Relaxed surfaces of Hf2Mo2C3 (R-3m)

Miller indices refer to the conventional cell with roughly a = 3.2 Å, c = 30.1 Å. A slab's termination, or an adsorbate's site, needn't be the most stable one. Unless it was free, the lattice is the bulk crystal's, which may come from another functional.

A (10-17) slab (15 C, 10 Hf and 10 Mo atoms), relaxed in r2SCAN:
35
Lattice="3.162 0 0 -1.581 11.9026 0 0 0 24.7018" pbc="T T F"
C 1.581 3.019 7.599
Hf 0.001 1.4 7.703
Hf 0 4.634 7.747
C 0 11.602 7.679
C 1.581 6.404 7.759
Mo 1.583 10.288 7.97
Mo -0.001 7.753 8.1
C 0 1.271 9.943
Mo 0.001 11.763 9.942
Hf 1.581 2.908 9.952
C 0 4.532 9.95
Hf 1.58 6.125 10.115
C 0 7.808 10.11
Mo 1.58 9.268 10.288
Mo 0.001 1.325 12.131
C 1.581 2.721 12.235
Hf 0 4.394 12.284
C 1.581 6.023 12.351
Hf 0 7.651 12.418
C 1.581 9.324 12.466
Mo -0.001 10.72 12.571
Mo 1.582 2.777 14.413
C 0 4.237 14.592
Hf 1.581 5.92 14.586
Mo -0.001 0.282 14.76
C 0 7.513 14.751
Hf 1.581 9.137 14.75
C 0 10.774 14.759
Mo 0.001 4.293 16.602
Mo 1.579 1.757 16.732
C 1.581 5.641 16.942
C 0 0.444 17.023
Hf 0 7.411 16.955
Hf -0.001 10.645 16.999
C 1.581 9.026 17.103

A (1 0 -1 10) slab (18 C, 12 Hf and 12 Mo atoms), relaxed in r2SCAN:
42
Lattice="3.162 0 0 0 13.5707 0 0 0 26.2918" pbc="T T F"
C 1.581 1.474 7.553
Mo 0 2.801 7.677
Hf 0 13.268 7.851
C 1.581 11.671 7.962
Hf 0 10.083 8.338
C 1.581 8.415 8.583
Mo 0 7.148 9.05
C 0 3.265 9.625
Mo 1.581 4.772 9.59
Hf 1.581 1.572 9.911
C 0 13.538 10.043
Hf 1.581 11.936 10.309
C 0 10.326 10.574
Mo 1.581 8.94 10.797
Mo 0 6.536 11.539
C 1.581 5.086 11.624
Hf 0 3.434 11.91
C 1.581 1.837 12.113
Hf 0 0.217 12.354
C 1.581 12.139 12.591
Mo 0 10.745 12.724
Mo 1.581 8.351 13.568
C 0 6.957 13.701
Hf 1.581 5.308 13.938
C 0 3.689 14.179
Hf 1.581 2.092 14.382
C 0 0.439 14.668
Mo 1.581 12.56 14.753
Mo 0 10.156 15.495
C 1.581 8.77 15.718
Hf 0 7.16 15.983
C 1.581 5.558 16.249
Hf 0 3.954 16.381
Mo 0 0.754 16.702
C 1.581 2.261 16.667
Mo 1.581 11.949 17.242
C 0 10.682 17.709
Hf 1.581 9.013 17.954
C 0 7.425 18.33
Hf 1.581 5.828 18.441
Mo 1.581 2.725 18.615
C 0 4.051 18.739
